Relaxed crystal structures

FePdP (P4/nmm), relaxed in r2SCAN:
{"group": "P4/nmm", "origin": 2, "cell": {"a": 3.716, "c": 5.722}, "sites": [["Fe", "2a", 0.75, 0.25, 0], ["Pd", "2c", 0.25, 0.25, 0.3844], ["P", "2c", 0.25, 0.25, 0.7845]]}

FePdS (P21/m), relaxed in r2SCAN:
{"group": "P2_1/m", "cell": {"a": 3.911, "b": 3.734, "c": 5.89, "beta": 94.23}, "sites": [["Fe", "2e", 0.2046, 0.25, 0.4906], ["Pd", "2e", 0.7987, 0.25, 0.8665], ["S", "2e", 0.6726, 0.25, 0.2642]]}

Fe5Pd7Se8 (Pm), relaxed in r2SCAN:
{"group": "Pm", "cell": {"a": 10.794, "b": 5.009, "c": 6.146, "beta": 90.01}, "sites": [["Fe", "2c", 0, 0.2364, 0], ["Fe", "2c", 0.4958, 0.2373, 0.4965], ["Fe", "1a", 0.3971, 0, 0.1592], ["Pd", "1a", 0.5961, 0, 0.8786], ["Pd", "1a", 0.8886, 0, 0.3778], ["Pd", "1a", 0.106, 0, 0.6221], ["Pd", "1b", 0.3874, 0.5, 0.8657], ["Pd", "1b", 0.608, 0.5, 0.1161], ["Pd", "1b", 0.8851, 0.5, 0.6246], ["Pd", "1b", 0.1076, 0.5, 0.3725], ["Se", "1a", 0.1525, 0, 0.2241], ["Se", "1a", 0.8482, 0, 0.7792], ["Se", "1a", 0.6442, 0, 0.2754], ["Se", "1a", 0.3548, 0, 0.7497], ["Se", "1b", 0.1407, 0.5, 0.7822], ["Se", "1b", 0.8569, 0.5, 0.2116], ["Se", "1b", 0.6408, 0.5, 0.707], ["Se", "1b", 0.3506, 0.5, 0.2799]]}

FePdSe (P4/nmm), relaxed in r2SCAN:
{"group": "P4/nmm", "origin": 2, "cell": {"a": 4.047, "c": 14.391}, "sites": [["Fe", "2a", 0.75, 0.25, 0], ["Fe", "2c", 0.25, 0.25, 0.4996], ["Pd", "4f", 0.75, 0.25, 0.3868], ["Se", "2c", 0.25, 0.25, 0.0955], ["Se", "2c", 0.25, 0.25, 0.7211]]}

FePdP (P-62m), relaxed in r2SCAN:
{"group": "P-62m", "cell": {"a": 6.316, "c": 3.581}, "sites": [["Pd", "3f", 0.2654, 0, 0], ["Fe", "3g", 0.6031, 0, 0.5], ["P", "2c", "1/3", "2/3", 0], ["P", "1b", 0, 0, 0.5]]}

FePdSi (P-62m), relaxed in r2SCAN:
{"group": "P-62m", "cell": {"a": 6.021, "c": 3.739}, "sites": [["Fe", "3f", 0.2399, 0, 0], ["Pd", "3g", 0.5849, 0, 0.5], ["Si", "2c", "1/3", "2/3", 0], ["Si", "1b", 0, 0, 0.5]]}

FePdP (P4/nmm), relaxed in r2SCAN:
{"group": "P4/nmm", "origin": 2, "cell": {"a": 3.872, "c": 5.527}, "sites": [["Fe", "2a", 0.75, 0.25, 0], ["Pd", "2b", 0.75, 0.25, 0.5], ["P", "2c", 0.25, 0.25, 0.2108]]}

FePdAs (P21/m), relaxed in r2SCAN:
{"group": "P2_1/m", "cell": {"a": 3.841, "b": 3.682, "c": 6.251, "beta": 96.37}, "sites": [["Fe", "2e", 0.2228, 0.25, 0.0008], ["Pd", "2e", 0.6978, 0.25, 0.6604], ["As", "2e", 0.7614, 0.25, 0.2596]]}
